Relaxed structures: Fm-3m LaMg3(111) on P63/mmc Ru(10-11)

4 cells of LaMg3(111) on 7 of Ru(10-11), with [10-1] along [2-1-1-3]; the film is strained by −0.5% and −4.4% in the plane and +1.8% along its normal. The learned potential PET-MAD placed the film on the substrate, for up to three pairs of terminations. DFT then relaxed up to 6 Å on each side of the interface, with the rest of the substrate held and the rest of the film rigid, and the same atoms of each slab alone.

The interface (12 La, 36 Mg and 84 Ru atoms), relaxed in r2SCAN+rVV10:
132
Lattice="1.3496 4.8653 0 -17.5446 4.8653 0 0 0 38.4" pbc="T T F"
Ru -16.196 4.692 7.266
Ru -13.497 4.692 7.266
Ru -10.798 4.692 7.266
Ru -8.099 4.692 7.266
Ru -5.4 4.692 7.266
Ru -2.7 4.692 7.266
Ru -0.001 4.692 7.266
Ru -6.748 2.472 7.55
Ru -4.049 2.472 7.55
Ru -1.35 2.472 7.55
Ru -16.195 7.337 7.55
Ru -13.496 7.337 7.55
Ru -10.797 7.337 7.55
Ru -8.098 7.337 7.55
Ru -2.701 0.918 9.222
Ru -0.002 0.918 9.222
Ru -14.847 5.783 9.222
Ru -12.148 5.783 9.222
Ru -9.449 5.783 9.222
Ru -6.75 5.783 9.222
Ru -4.051 5.783 9.222
Ru -10.797 3.544 9.526
Ru -8.098 3.544 9.526
Ru -5.399 3.544 9.526
Ru -2.7 3.544 9.526
Ru 0 3.544 9.526
Ru -14.846 8.409 9.526
Ru -12.147 8.409 9.526
Ru -6.749 2.057 11.275
Ru -4.049 2.057 11.275
Ru -1.35 2.057 11.275
Ru -16.196 6.922 11.275
Ru -13.496 6.922 11.275
Ru -10.797 6.922 11.275
Ru -8.098 6.922 11.275
Ru -14.846 4.677 11.612
Ru -12.147 4.677 11.612
Ru -9.448 4.677 11.612
Ru -6.748 4.677 11.612
Ru -4.049 4.677 11.612
Ru -1.35 4.677 11.612
Ru -16.195 9.542 11.612
Ru -10.803 3.19 13.297
Ru -8.101 3.188 13.29
Ru -5.391 3.18 13.292
Ru -2.692 3.186 13.315
Ru 0.004 3.186 13.311
Ru -14.838 8.052 13.322
Ru -12.148 8.052 13.325
Ru -10.807 5.804 13.649
Ru -8.103 5.806 13.629
Ru -5.396 5.798 13.642
Ru -1.349 0.937 13.658
Ru -16.195 5.805 13.662
Ru -13.501 5.803 13.663
Ru -2.687 5.796 13.661
Ru -9.46 4.335 15.321
Ru -6.754 4.325 15.316
Ru -4.046 4.321 15.341
Ru -14.836 4.337 15.37
Ru -1.346 4.312 15.4
Ru -12.16 4.353 15.384
Ru -16.192 9.181 15.371
Ru -5.395 2.074 15.695
Ru -2.699 2.079 15.735
Ru -0.004 2.079 15.711
Ru -6.751 6.948 15.659
Ru -14.824 6.964 15.742
Ru -9.472 6.981 15.707
Ru -12.146 6.948 15.791
Ru -5.416 5.385 17.328
Ru -8.118 5.453 17.292
Ru -1.341 0.554 17.353
Ru -16.195 5.41 17.371
Ru -13.497 5.414 17.431
Ru -10.777 5.397 17.401
Ru -2.726 5.372 17.366
Ru -9.414 3.2 17.649
Ru -6.818 3.2 17.601
Ru -4.044 3.187 17.682
Ru -16.225 8.024 17.693
Ru -10.778 8.068 17.731
Ru -1.33 3.188 17.811
Ru -13.488 8.091 17.764
Mg -5.603 1.798 19.275
Mg -2.709 1.246 19.498
Mg -14.952 6.637 19.568
La -7.241 5.151 19.73
La -11.89 6.269 19.824
La -16.129 9.705 19.946
Mg -10.42 3.252 20.073
La -3.647 3.977 20.472
Mg -14.492 4.191 21.609
Mg -0.726 2.905 21.654
Mg -6.021 1.951 21.984
Mg -9.543 5.518 22.002
Mg -2.946 1.006 22.787
Mg -15.369 7.043 22.753
Mg -11.714 3.474 22.958
Mg -6.563 4.679 23.147
Mg -8.802 2.669 23.313
Mg 0.008 0.174 23.532
Mg -12.493 6.3 23.511
Mg -3.684 3.837 23.807
La -5.86 1.825 25.053
La -0.799 3.041 25.053
La -14.632 4.258 25.053
La -9.572 5.474 25.053
Mg -2.967 1.022 26.205
Mg -11.739 3.455 26.205
Mg -6.678 4.671 26.205
Mg -15.451 7.104 26.205
Mg -0.039 0.21 27.241
Mg -8.812 2.643 27.241
Mg -3.751 3.859 27.241
Mg -12.523 6.292 27.241
Mg -5.884 1.835 28.2
Mg -0.823 3.051 28.2
Mg -14.656 4.268 28.2
Mg -9.595 5.484 28.2
La -3.007 1.038 29.466
La -11.779 3.471 29.466
La -6.718 4.687 29.466
La -15.49 7.12 29.466
Mg -0.123 0.237 30.689
Mg -8.896 2.669 30.689
Mg -3.835 3.886 30.689
Mg -12.607 6.318 30.689
Mg -5.997 1.865 31.233
Mg -0.936 3.081 31.233
Mg -14.769 4.297 31.233
Mg -9.708 5.513 31.233

The strained slab of Fm-3m LaMg3(111) alone (12 La and 36 Mg atoms), relaxed in r2SCAN+rVV10:
48
Lattice="1.3496 4.8653 0 -17.5446 4.8653 0 0 0 25.6" pbc="T T F"
Mg -5.613 1.791 6.387
La -7.184 4.846 7.169
Mg -2.891 1.037 7.527
Mg -14.886 6.982 7.802
Mg -9.986 3.003 8.195
La -11.784 6.122 8.28
La -4.038 3.974 8.497
La -17.455 5.075 8.507
Mg -6.82 2.126 9.252
Mg -0.958 3.12 9.52
Mg -14.419 4.233 9.479
Mg -9.137 5.387 9.753
Mg -3.016 1.071 10.694
Mg -11.719 3.484 10.763
Mg -15.511 7.155 10.767
Mg -6.507 4.659 10.88
Mg -8.844 2.687 11.435
Mg -12.533 6.33 11.536
Mg -0.073 0.255 11.723
Mg -3.708 3.882 11.753
La -5.935 1.881 12.857
La -0.874 3.097 12.857
La -14.707 4.313 12.857
La -9.647 5.529 12.857
Mg -3.042 1.077 14.009
Mg -11.814 3.51 14.009
Mg -6.753 4.726 14.009
Mg -15.526 7.159 14.009
Mg -0.115 0.266 15.044
Mg -8.887 2.698 15.044
Mg -3.826 3.914 15.044
Mg -12.598 6.347 15.044
Mg -5.959 1.891 16.004
Mg -0.898 3.107 16.004
Mg -14.731 4.323 16.004
Mg -9.67 5.54 16.004
La -3.082 1.094 17.27
La -11.854 3.526 17.27
La -6.793 4.743 17.27
La -15.565 7.175 17.27
Mg -0.198 0.292 18.493
Mg -8.971 2.725 18.493
Mg -3.91 3.941 18.493
Mg -12.682 6.374 18.493
Mg -6.072 1.92 19.037
Mg -1.011 3.136 19.037
Mg -14.844 4.353 19.037
Mg -9.783 5.569 19.037

The interface (12 La, 36 Mg and 84 Ru atoms), relaxed in r2SCAN+rVV10:
132
Lattice="1.3496 4.8653 0 -17.5446 4.8653 0 0 0 38.4" pbc="T T F"
Ru -16.196 4.692 7.124
Ru -13.497 4.692 7.124
Ru -10.798 4.692 7.124
Ru -8.099 4.692 7.124
Ru -5.4 4.692 7.124
Ru -2.7 4.692 7.124
Ru -0.001 4.692 7.124
Ru -6.748 2.472 7.408
Ru -4.049 2.472 7.408
Ru -1.35 2.472 7.408
Ru -16.195 7.337 7.408
Ru -13.496 7.337 7.408
Ru -10.797 7.337 7.408
Ru -8.098 7.337 7.408
Ru -2.701 0.918 9.08
Ru -0.002 0.918 9.08
Ru -14.847 5.783 9.08
Ru -12.148 5.783 9.08
Ru -9.449 5.783 9.08
Ru -6.75 5.783 9.08
Ru -4.051 5.783 9.08
Ru -10.797 3.544 9.384
Ru -8.098 3.544 9.384
Ru -5.399 3.544 9.384
Ru -2.7 3.544 9.384
Ru 0 3.544 9.384
Ru -14.846 8.409 9.384
Ru -12.147 8.409 9.384
Ru -6.749 2.057 11.133
Ru -4.049 2.057 11.133
Ru -1.35 2.057 11.133
Ru -16.196 6.922 11.133
Ru -13.496 6.922 11.133
Ru -10.797 6.922 11.133
Ru -8.098 6.922 11.133
Ru -14.846 4.677 11.47
Ru -12.147 4.677 11.47
Ru -9.448 4.677 11.47
Ru -6.748 4.677 11.47
Ru -4.049 4.677 11.47
Ru -1.35 4.677 11.47
Ru -16.195 9.542 11.47
Ru -10.796 3.187 13.17
Ru -8.094 3.182 13.178
Ru -5.4 3.179 13.158
Ru -2.694 3.184 13.176
Ru -0.002 3.182 13.161
Ru -14.846 8.054 13.167
Ru -12.143 8.054 13.175
Ru -1.359 0.933 13.501
Ru -16.193 5.802 13.512
Ru -13.504 5.808 13.502
Ru -10.805 5.804 13.501
Ru -8.097 5.801 13.51
Ru -5.397 5.797 13.497
Ru -2.688 5.799 13.515
Ru -14.825 4.322 15.231
Ru -12.154 4.349 15.219
Ru -9.46 4.348 15.199
Ru -6.747 4.338 15.222
Ru -4.067 4.319 15.2
Ru -16.215 9.188 15.193
Ru -1.321 4.305 15.253
Ru -5.417 2.097 15.568
Ru -2.678 2.089 15.581
Ru -0.018 2.085 15.562
Ru -12.16 6.929 15.591
Ru -9.476 6.922 15.565
Ru -6.739 6.934 15.603
Ru -14.827 6.967 15.576
Ru -16.206 5.398 17.13
Ru -2.702 5.389 17.138
Ru -8.124 5.438 17.233
Ru -13.544 5.456 17.25
Ru -1.342 0.556 17.293
Ru -10.801 5.402 17.314
Ru -5.356 5.391 17.256
Ru -9.478 3.154 17.473
Ru -16.192 8.088 17.547
Ru -10.833 8.092 17.497
Ru -1.324 3.14 17.631
Ru -6.748 3.219 17.6
Ru -4.028 3.168 17.564
Ru -13.499 8.047 17.625
La -15.888 6.091 19.516
La -6.471 6.378 19.517
Mg -8.871 4.445 19.6
La -2.372 5.55 19.598
La -10.154 7.361 19.73
Mg -12.742 5.458 19.862
Mg -5.133 3.529 20.048
Mg 0.434 4.162 20.03
Mg -13.724 8.242 21.571
Mg -1.331 2.237 21.698
Mg -10.263 4.726 22.063
Mg -4.845 5.879 22.126
Mg -7.234 3.902 22.245
Mg -15.946 6.282 22.668
Mg -2.032 5.054 22.799
Mg -10.934 7.506 22.895
La -4.345 3.09 23.702
La 0.818 4.253 23.659
La -13.118 5.485 23.699
La -7.948 6.704 23.73
Mg -1.416 2.26 25.005
Mg -10.188 4.693 25.005
Mg -5.127 5.909 25.005
Mg -13.899 8.342 25.005
Mg -7.234 3.873 26.047
Mg -2.173 5.09 26.047
Mg -16.006 6.306 26.047
Mg -10.945 7.522 26.047
Mg -4.315 3.069 26.997
Mg 0.746 4.285 26.997
Mg -13.087 5.502 26.997
Mg -8.026 6.718 26.997
La -1.439 2.274 28.269
La -10.211 4.707 28.269
La -5.15 5.923 28.269
La -13.922 8.356 28.269
Mg -7.307 3.897 29.874
Mg -2.246 5.113 29.874
Mg -16.08 6.329 29.874
Mg -11.019 7.546 29.874
Mg -4.397 3.089 30.099
Mg 0.664 4.306 30.099
Mg -13.169 5.522 30.099
Mg -8.108 6.738 30.099
Mg -1.485 2.284 31.36
Mg -10.257 4.716 31.36
Mg -5.196 5.933 31.36
Mg -13.968 8.365 31.36

The strained slab of Fm-3m LaMg3(111) alone (12 La and 36 Mg atoms), relaxed in r2SCAN+rVV10:
48
Lattice="1.3496 4.8653 0 -17.5446 4.8653 0 0 0 25.6" pbc="T T F"
La -7.187 3.847 6.822
La -2.114 5.061 6.824
La -15.958 6.28 6.824
La -10.888 7.495 6.823
Mg -4.301 3.048 8.055
Mg 0.764 4.263 8.066
Mg -13.073 5.481 8.056
Mg -8.009 6.695 8.063
Mg -1.375 2.237 9.036
Mg -10.148 4.669 9.036
Mg -5.086 5.885 9.034
Mg -13.858 8.318 9.037
Mg -7.216 3.856 10.075
Mg -2.155 5.073 10.076
Mg -15.988 6.289 10.076
Mg -10.927 7.505 10.076
La -4.336 3.057 11.237
La 0.724 4.274 11.239
La -13.108 5.49 11.238
La -8.048 6.706 11.239
Mg -1.462 2.261 12.423
Mg -10.234 4.693 12.423
Mg -5.173 5.91 12.423
Mg -13.945 8.342 12.423
Mg -7.28 3.874 13.465
Mg -2.219 5.09 13.465
Mg -16.052 6.306 13.465
Mg -10.991 7.523 13.465
Mg -4.361 3.069 14.415
Mg 0.7 4.286 14.415
Mg -13.133 5.502 14.415
Mg -8.072 6.718 14.415
La -1.485 2.274 15.687
La -10.257 4.707 15.687
La -5.196 5.923 15.687
La -13.968 8.356 15.687
Mg -7.353 3.897 17.291
Mg -2.292 5.113 17.291
Mg -16.126 6.33 17.291
Mg -11.065 7.546 17.291
Mg -4.443 3.09 17.517
Mg 0.618 4.306 17.517
Mg -13.215 5.522 17.517
Mg -8.154 6.738 17.517
Mg -1.531 2.284 18.778
Mg -10.303 4.716 18.778
Mg -5.242 5.933 18.778
Mg -14.014 8.366 18.778

The interface (12 La, 36 Mg and 84 Ru atoms), relaxed in r2SCAN+rVV10:
132
Lattice="1.3496 4.8653 0 -17.5446 4.8653 0 0 0 38.4" pbc="T T F"
Ru -16.196 4.692 7.184
Ru -13.497 4.692 7.184
Ru -10.798 4.692 7.184
Ru -8.099 4.692 7.184
Ru -5.4 4.692 7.184
Ru -2.7 4.692 7.184
Ru -0.001 4.692 7.184
Ru -6.748 2.472 7.469
Ru -4.049 2.472 7.469
Ru -1.35 2.472 7.469
Ru -16.195 7.337 7.469
Ru -13.496 7.337 7.469
Ru -10.797 7.337 7.469
Ru -8.098 7.337 7.469
Ru -2.701 0.918 9.14
Ru -0.002 0.918 9.14
Ru -14.847 5.783 9.14
Ru -12.148 5.783 9.14
Ru -9.449 5.783 9.14
Ru -6.75 5.783 9.14
Ru -4.051 5.783 9.14
Ru -10.797 3.544 9.445
Ru -8.098 3.544 9.445
Ru -5.399 3.544 9.445
Ru -2.7 3.544 9.445
Ru 0 3.544 9.445
Ru -14.846 8.409 9.445
Ru -12.147 8.409 9.445
Ru -6.749 2.057 11.194
Ru -4.049 2.057 11.194
Ru -1.35 2.057 11.194
Ru -16.196 6.922 11.194
Ru -13.496 6.922 11.194
Ru -10.797 6.922 11.194
Ru -8.098 6.922 11.194
Ru -14.846 4.677 11.531
Ru -12.147 4.677 11.531
Ru -9.448 4.677 11.531
Ru -6.748 4.677 11.531
Ru -4.049 4.677 11.531
Ru -1.35 4.677 11.531
Ru -16.195 9.542 11.531
Ru -10.797 3.184 13.237
Ru -8.098 3.176 13.217
Ru -5.395 3.184 13.216
Ru -2.692 3.184 13.224
Ru 0.002 3.188 13.222
Ru -12.141 8.049 13.228
Ru -14.84 8.06 13.233
Ru -1.354 0.941 13.566
Ru -16.188 5.81 13.571
Ru -13.49 5.807 13.569
Ru -10.793 5.796 13.576
Ru -8.099 5.79 13.567
Ru -5.4 5.798 13.566
Ru -2.696 5.801 13.566
Ru -12.146 4.333 15.299
Ru -9.444 4.321 15.311
Ru -6.749 4.311 15.287
Ru -4.039 4.318 15.267
Ru -14.837 4.354 15.287
Ru -1.353 4.352 15.304
Ru -16.186 9.207 15.265
Ru -5.385 2.091 15.605
Ru -0.006 2.1 15.63
Ru -12.168 6.943 15.638
Ru -9.453 6.94 15.649
Ru -6.765 6.939 15.612
Ru -2.702 2.095 15.651
Ru -14.835 6.958 15.661
Ru -5.37 5.429 17.188
Ru -1.32 0.568 17.262
Ru -16.202 5.438 17.273
Ru -10.781 5.39 17.311
Ru -8.079 5.387 17.277
Ru -2.739 5.394 17.302
Ru -13.483 5.431 17.359
Ru -6.76 3.135 17.619
Ru -4.092 3.19 17.617
Ru -1.362 3.227 17.629
Ru -10.84 8.016 17.567
Ru -16.268 8.113 17.581
Ru -13.481 8.117 17.596
Ru -9.415 3.14 17.657
Mg -2.598 1.417 19.314
Mg -14.947 6.851 19.326
Mg -6.369 5.146 19.459
Mg -11.036 4.03 19.611
Mg -12.077 6.588 19.612
Mg -9.148 6.109 19.682
Mg -17.154 5.055 19.812
Mg -5.434 2.157 19.95
Mg -3.189 4.187 20.077
Mg -14.082 4.351 20.232
Mg -0.294 3.131 20.269
Mg -8.278 3.114 20.512
La -14.915 7.272 22.447
La -2.417 1.202 22.488
La -11.276 3.569 22.589
La -6.008 4.905 22.565
Mg -8.982 5.569 23.648
Mg -5.254 2.041 23.72
Mg -0.239 3.212 23.699
Mg -14.123 4.429 23.716
Mg -8.213 2.802 24.72
Mg -3.152 4.018 24.72
Mg -16.985 5.234 24.72
Mg -11.924 6.451 24.72
Mg -2.395 1.188 25.763
Mg -11.167 3.621 25.763
Mg -6.106 4.837 25.763
Mg -14.878 7.27 25.763
La -5.267 1.988 26.864
La -0.207 3.204 26.864
La -14.04 4.42 26.864
La -8.979 5.636 26.864
Mg -8.149 2.786 28.09
Mg -3.088 4.003 28.09
Mg -16.921 5.219 28.09
Mg -11.86 6.435 28.09
Mg -2.301 1.163 29.094
Mg -11.073 3.596 29.094
Mg -6.012 4.812 29.094
Mg -14.785 7.245 29.094
Mg -5.216 1.975 30.015
Mg -0.155 3.191 30.015
Mg -13.988 4.408 30.015
Mg -8.927 5.624 30.015
La -8.102 2.777 31.316
La -3.041 3.994 31.316
La -16.874 5.21 31.316
La -11.813 6.426 31.316

The strained slab of Fm-3m LaMg3(111) alone (12 La and 36 Mg atoms), relaxed in r2SCAN+rVV10:
48
Lattice="1.3496 4.8653 0 -17.5446 4.8653 0 0 0 25.6" pbc="T T F"
Mg -2.475 1.224 6.833
Mg -11.244 3.656 6.83
Mg -6.176 4.871 6.831
Mg -14.951 7.303 6.829
Mg -5.386 2.031 8.037
Mg -0.326 3.247 8.038
Mg -14.159 4.463 8.037
Mg -9.097 5.68 8.037
Mg -8.292 2.837 8.285
Mg -3.232 4.054 8.306
Mg -17.064 5.269 8.285
Mg -12.004 6.485 8.293
La -2.428 1.21 9.91
La -11.204 3.643 9.908
La -6.149 4.862 9.909
La -14.919 7.293 9.908
Mg -5.316 2.01 11.153
Mg -0.257 3.227 11.157
Mg -14.09 4.443 11.155
Mg -9.031 5.659 11.156
Mg -8.23 2.817 12.173
Mg -3.169 4.033 12.173
Mg -17.002 5.249 12.173
Mg -11.941 6.466 12.173
Mg -2.412 1.203 13.216
Mg -11.184 3.636 13.216
Mg -6.124 4.852 13.216
Mg -14.896 7.285 13.216
La -5.285 2.003 14.317
La -0.224 3.219 14.317
La -14.057 4.435 14.317
La -8.996 5.652 14.317
Mg -8.166 2.801 15.543
Mg -3.106 4.018 15.543
Mg -16.939 5.234 15.543
Mg -11.878 6.45 15.543
Mg -2.319 1.179 16.547
Mg -11.091 3.611 16.547
Mg -6.03 4.828 16.547
Mg -14.802 7.26 16.547
Mg -5.234 1.99 17.468
Mg -0.173 3.207 17.468
Mg -14.006 4.423 17.468
Mg -8.945 5.639 17.468
La -8.119 2.792 18.768
La -3.058 4.009 18.768
La -16.892 5.225 18.768
La -11.831 6.441 18.768
